Relaxed structures: Fm-3m LiI(110) on C2/m As2Te3(201)

6 cells of LiI(110) on 3 of As2Te3(201), with [001] along [010]; the film is strained by +1.7% and +1.0% in the plane and −0.6% along its normal. The learned potential PET-MAD placed the film on the substrate, for up to three pairs of terminations. DFT then relaxed up to 6 Å on each side of the interface, with the rest of the substrate held and the rest of the film rigid, and the same atoms of each slab alone.

The interface (48 As, 54 I, 54 Li and 72 Te atoms), relaxed in r2SCAN+rVV10:
228
Lattice="-12.0649 0 0 -6.0325 -12.8839 0 0 0 53.76" pbc="T T F"
Te -14.069 -12.171 6.554
Te -10.047 -12.171 6.554
Te -6.025 -12.171 6.554
Te -16.081 -8.785 7.112
Te -12.059 -8.785 7.112
Te -8.037 -8.785 7.112
Te -14.081 -5.152 7.812
Te -10.06 -5.152 7.812
Te -6.038 -5.152 7.812
As -12.053 -1.547 7.857
As -8.032 -1.547 7.857
As -4.01 -1.547 7.857
As -16.088 -11.185 8.398
As -12.067 -11.185 8.398
As -8.045 -11.185 8.398
As -14.078 -8.048 8.993
As -10.057 -8.048 8.993
As -6.035 -8.048 8.993
As -12.061 -4.759 9.595
As -8.04 -4.759 9.595
As -4.018 -4.759 9.595
Te -10.043 -1.137 9.601
Te -6.021 -1.137 9.601
Te -2 -1.137 9.601
Te -14.07 -10.426 10.288
Te -10.048 -10.426 10.288
Te -6.026 -10.426 10.288
Te -12.059 -7.056 10.881
Te -8.038 -7.056 10.881
Te -4.016 -7.056 10.881
Te -10.054 -3.829 12.201
Te -6.032 -3.829 12.201
Te -2.011 -3.829 12.201
Te -12.065 -0.462 12.844
Te -8.043 -0.462 12.844
Te -4.022 -0.462 12.844
As -14.076 -6.161 13.44
As -10.054 -6.161 13.44
As -6.032 -6.161 13.44
Te -16.087 -9.829 13.585
Te -12.065 -9.829 13.585
Te -8.043 -9.829 13.585
As -12.065 -2.903 14.122
As -8.043 -2.903 14.122
As -4.022 -2.903 14.122
As -16.087 -12.614 14.694
As -12.065 -12.614 14.694
As -8.043 -12.614 14.694
Te -12.065 -5.688 15.231
Te -8.043 -5.688 15.231
Te -4.022 -5.688 15.231
As -14.076 -9.356 15.376
As -10.054 -9.356 15.376
As -6.032 -9.356 15.376
Te -10.054 -2.171 15.972
Te -6.032 -2.171 15.972
Te -2.011 -2.171 15.972
Te -14.076 -11.688 16.614
Te -10.054 -11.688 16.614
Te -6.032 -11.688 16.614
Te -12.065 -8.456 17.882
Te -8.043 -8.456 17.882
Te -4.022 -8.456 17.882
Te -14.076 -5.089 18.525
Te -10.054 -5.089 18.525
Te -6.032 -5.089 18.525
As -16.087 -10.788 19.121
As -12.065 -10.788 19.121
As -8.043 -10.788 19.121
Te -12.065 -1.572 19.266
Te -8.043 -1.572 19.266
Te -4.022 -1.572 19.266
As -14.076 -7.53 19.803
As -10.054 -7.53 19.803
As -6.032 -7.53 19.803
As -12.065 -4.357 20.375
As -8.043 -4.357 20.375
As -4.022 -4.357 20.375
Te -14.076 -10.315 20.911
Te -10.054 -10.315 20.911
Te -6.032 -10.315 20.911
As -10.054 -1.099 21.057
As -6.032 -1.099 21.057
As -2.011 -1.099 21.057
Te -12.065 -6.798 21.652
Te -8.043 -6.798 21.652
Te -4.022 -6.798 21.652
Te -10.054 -3.431 22.295
Te -6.032 -3.431 22.295
Te -2.011 -3.431 22.295
Te -12.065 -0.163 23.586
Te -8.067 -0.206 23.597
Te -4.005 -0.211 23.597
Te -16.053 -9.709 24.221
Te -12.064 -9.688 24.242
Te -8.084 -9.711 24.219
Te -6.033 -6.283 24.72
Te -14.04 -6.246 24.84
Te -10.094 -6.244 24.844
As -12.068 -2.501 24.813
As -8.054 -2.511 24.867
As -4.014 -2.512 24.871
As -16.08 -12.123 25.506
As -12.07 -12.123 25.53
As -8.056 -12.123 25.509
As -14.087 -8.992 26.11
As -10.057 -8.998 26.095
As -6.032 -8.939 26.112
As -8.003 -5.698 26.475
As -4.064 -5.699 26.473
As -12.07 -5.74 26.63
Te -10.087 -2.075 26.616
Te -1.982 -2.074 26.621
Te -6.038 -2.046 26.655
Te -10.078 -11.418 27.347
Te -14.058 -11.416 27.355
Te -6.039 -11.354 27.407
Te -7.985 -7.882 27.88
Te -4.079 -7.891 27.869
Te -12.069 -7.95 27.991
I -9.272 -5.299 30.446
I -2.91 -5.294 30.414
I -9.107 -1.074 30.429
I -3.087 -1.072 30.418
I -15.104 -9.748 30.744
I -9.169 -9.739 30.74
Li -6.168 -9.744 30.764
Li -12.191 -5.462 30.798
Li -6.485 -5.422 30.791
Li -12.038 -1.074 30.827
Li -6.012 -1.077 30.803
Li -12.179 -9.649 30.897
Li -3.052 -3.217 32.32
Li -15.135 -7.396 32.363
Li -9.147 -3.174 32.38
Li -9.121 -11.951 32.495
Li -15.137 -11.939 32.51
Li -9.155 -7.478 32.472
I -6.093 -7.525 32.513
I -6.095 -3.275 32.513
I -12.13 -11.874 32.636
I -6.102 -11.848 32.619
I -12.127 -3.215 32.61
I -12.13 -7.525 32.689
I -9.095 -5.394 34.686
I -3.098 -5.396 34.684
I -9.107 -1.124 34.696
I -3.096 -1.121 34.693
I -15.162 -9.705 34.776
Li -12.15 -9.693 34.805
I -9.102 -9.691 34.772
Li -6.096 -9.698 34.8
Li -12.136 -5.393 34.791
Li -6.085 -5.406 34.777
Li -12.146 -1.115 34.778
Li -6.102 -1.101 34.791
Li -15.148 -11.845 36.799
I -12.132 -11.845 36.799
Li -9.116 -11.845 36.799
I -6.099 -11.845 36.799
Li -15.148 -7.55 36.799
I -12.132 -7.55 36.799
Li -9.116 -7.55 36.799
I -6.099 -7.55 36.799
I -12.132 -3.255 36.799
Li -9.116 -3.255 36.799
I -6.099 -3.255 36.799
Li -3.083 -3.255 36.799
I -15.148 -9.697 38.898
Li -12.132 -9.697 38.898
I -9.116 -9.697 38.898
Li -6.099 -9.697 38.898
Li -12.132 -5.403 38.898
I -9.116 -5.403 38.898
Li -6.099 -5.403 38.898
I -3.083 -5.403 38.898
Li -12.132 -1.108 38.898
I -9.116 -1.108 38.898
Li -6.099 -1.108 38.898
I -3.083 -1.108 38.898
Li -15.148 -11.845 40.997
I -12.132 -11.845 40.997
Li -9.116 -11.845 40.997
I -6.099 -11.845 40.997
Li -15.148 -7.55 40.997
I -12.132 -7.55 40.997
Li -9.116 -7.55 40.997
I -6.099 -7.55 40.997
I -12.132 -3.255 40.997
Li -9.116 -3.255 40.997
I -6.099 -3.255 40.997
Li -3.083 -3.255 40.997
Li -12.145 -9.692 42.978
Li -6.113 -9.692 42.978
Li -12.145 -5.397 42.978
Li -6.113 -5.397 42.978
Li -12.145 -1.103 42.978
Li -6.113 -1.103 42.978
I -15.155 -9.7 43.065
I -9.123 -9.7 43.065
I -9.123 -5.405 43.065
I -3.09 -5.405 43.065
I -9.123 -1.11 43.065
I -3.09 -1.11 43.065
I -12.143 -11.841 45.102
I -6.11 -11.841 45.102
I -12.143 -7.547 45.102
I -6.11 -7.547 45.102
I -12.143 -3.252 45.102
I -6.11 -3.252 45.102
Li -15.153 -11.836 45.387
Li -9.121 -11.836 45.387
Li -15.153 -7.541 45.387
Li -9.121 -7.541 45.387
Li -9.121 -3.247 45.387
Li -3.089 -3.247 45.387
Li -12.12 -9.694 46.848
Li -6.088 -9.694 46.848
Li -12.12 -5.399 46.848
Li -6.088 -5.399 46.848
Li -12.12 -1.104 46.848
Li -6.088 -1.104 46.848
I -15.137 -9.692 47.283
I -9.104 -9.692 47.283
I -9.104 -5.398 47.283
I -3.072 -5.398 47.283
I -9.105 -1.103 47.283
I -3.072 -1.103 47.283

The strained slab of Fm-3m LiI(110) alone (54 I and 54 Li atoms), relaxed in r2SCAN+rVV10:
108
Lattice="-12.0649 0 0 -6.0325 -12.8839 0 0 0 30.24" pbc="T T F"
I -9.064 -5.413 6.724
I -3.108 -5.407 6.743
I -9.12 -1.116 6.746
I -3.066 -1.115 6.749
I -15.151 -9.697 6.75
I -9.111 -9.709 6.754
Li -12.255 -9.699 7.184
Li -6.241 -9.697 7.193
Li -12.353 -5.406 7.194
Li -6.228 -5.404 7.19
Li -11.958 -1.11 7.193
Li -5.89 -1.11 7.197
Li -15.142 -11.846 8.627
Li -15.172 -7.556 8.64
Li -9.109 -7.544 8.619
Li -9.108 -3.28 8.606
Li -3.086 -3.26 8.641
Li -9.102 -11.848 8.657
I -12.135 -11.844 8.915
I -6.097 -11.845 8.927
I -6.096 -7.551 8.928
I -12.124 -7.545 8.908
I -12.134 -3.262 8.915
I -6.099 -3.248 8.924
I -15.144 -9.695 10.964
I -9.117 -9.701 10.966
I -9.115 -5.402 10.967
I -3.074 -5.405 10.961
Li -12.141 -1.102 11.049
I -9.122 -1.107 10.97
I -3.084 -1.108 10.968
Li -12.137 -9.689 11.06
Li -6.097 -9.692 11.061
Li -12.155 -5.395 11.054
Li -6.122 -5.393 11.064
Li -6.129 -1.1 11.056
Li -15.146 -11.843 13.032
I -12.129 -11.843 13.032
Li -9.113 -11.843 13.032
I -6.097 -11.843 13.032
Li -15.146 -7.548 13.032
I -12.129 -7.548 13.032
Li -9.113 -7.548 13.032
I -6.097 -7.548 13.032
I -12.129 -3.254 13.032
Li -9.113 -3.254 13.032
I -6.097 -3.254 13.032
Li -3.081 -3.254 13.032
I -15.146 -9.696 15.13
Li -12.129 -9.696 15.13
I -9.113 -9.696 15.13
Li -6.097 -9.696 15.13
Li -12.129 -5.401 15.13
I -9.113 -5.401 15.13
Li -6.097 -5.401 15.13
I -3.081 -5.401 15.13
Li -12.129 -1.107 15.13
I -9.113 -1.107 15.13
Li -6.097 -1.107 15.13
I -3.081 -1.107 15.13
Li -15.146 -11.843 17.229
I -12.129 -11.843 17.229
Li -9.113 -11.843 17.229
I -6.097 -11.843 17.229
Li -15.146 -7.548 17.229
I -12.129 -7.548 17.229
Li -9.113 -7.548 17.229
I -6.097 -7.548 17.229
I -12.129 -3.254 17.229
Li -9.113 -3.254 17.229
I -6.097 -3.254 17.229
Li -3.081 -3.254 17.229
Li -12.143 -9.691 19.211
Li -6.11 -9.691 19.211
Li -12.143 -5.396 19.211
Li -6.11 -5.396 19.211
Li -12.143 -1.101 19.211
Li -6.11 -1.101 19.211
I -15.153 -9.698 19.298
I -9.12 -9.698 19.298
I -9.12 -5.404 19.298
I -3.088 -5.404 19.298
I -9.12 -1.109 19.298
I -3.088 -1.109 19.298
I -12.14 -11.84 21.334
I -6.108 -11.84 21.334
I -12.14 -7.545 21.334
I -6.108 -7.545 21.334
I -12.14 -3.251 21.334
I -6.108 -3.251 21.334
Li -15.151 -11.835 21.62
Li -9.118 -11.835 21.62
Li -15.151 -7.54 21.62
Li -9.118 -7.54 21.62
Li -9.118 -3.245 21.62
Li -3.086 -3.245 21.62
Li -12.118 -9.692 23.08
Li -6.085 -9.692 23.08
Li -12.118 -5.397 23.08
Li -6.085 -5.397 23.08
Li -12.118 -1.103 23.08
Li -6.085 -1.103 23.08
I -15.134 -9.691 23.516
I -9.102 -9.691 23.516
I -9.102 -5.396 23.516
I -3.069 -5.396 23.516
I -9.102 -1.102 23.516
I -3.069 -1.102 23.516
